Relaxed crystal structures

SrAg8Ga4 (I4/mmm), relaxed in r2SCAN+rVV10:
{"group": "I4/mmm", "cell": {"a": 9.402, "c": 5.273}, "sites": [["Sr", "2a", 0, 0, 0], ["Ag", "8i", 0.3511, 0, 0], ["Ag", "8j", 0.2794, 0.5, 0], ["Ga", "8f", 0.25, 0.25, 0.25]]}

SrAg8Al4 (I4/mmm), relaxed in r2SCAN+rVV10:
{"group": "I4/mmm", "cell": {"a": 9.345, "c": 5.331}, "sites": [["Sr", "2a", 0, 0, 0], ["Ag", "8i", 0.3475, 0, 0], ["Ag", "8j", 0.2787, 0.5, 0], ["Al", "8f", 0.25, 0.25, 0.25]]}

RbNa8Hg4 (I4/mmm), relaxed in r2SCAN+rVV10:
{"group": "I4/mmm", "cell": {"a": 11.176, "c": 6.159}, "sites": [["Rb", "2a", 0, 0, 0], ["Na", "8i", 0.3415, 0, 0], ["Na", "8j", 0.275, 0.5, 0], ["Hg", "8f", 0.25, 0.25, 0.25]]}

NaAg8Al4 (I4/mmm), relaxed in r2SCAN+rVV10:
{"group": "I4/mmm", "cell": {"a": 9.198, "c": 5.33}, "sites": [["Na", "2a", 0, 0, 0], ["Ag", "8i", 0.3433, 0, 0], ["Ag", "8j", 0.281, 0.5, 0], ["Al", "8f", 0.25, 0.25, 0.25]]}

CaMg8Ga4 (I4/mmm), relaxed in r2SCAN+rVV10:
{"group": "I4/mmm", "cell": {"a": 9.752, "c": 5.666}, "sites": [["Ca", "2a", 0, 0, 0], ["Mg", "8i", 0.3492, 0, 0], ["Mg", "8j", 0.2841, 0.5, 0], ["Ga", "8f", 0.25, 0.25, 0.25]]}

CaMg12 (I4/mmm), relaxed in r2SCAN+rVV10:
{"group": "I4/mmm", "cell": {"a": 10.337, "c": 5.889}, "sites": [["Ca", "2a", 0, 0, 0], ["Mg", "8i", 0.3531, 0, 0], ["Mg", "8j", 0.2855, 0.5, 0], ["Mg", "8f", 0.25, 0.25, 0.25]]}
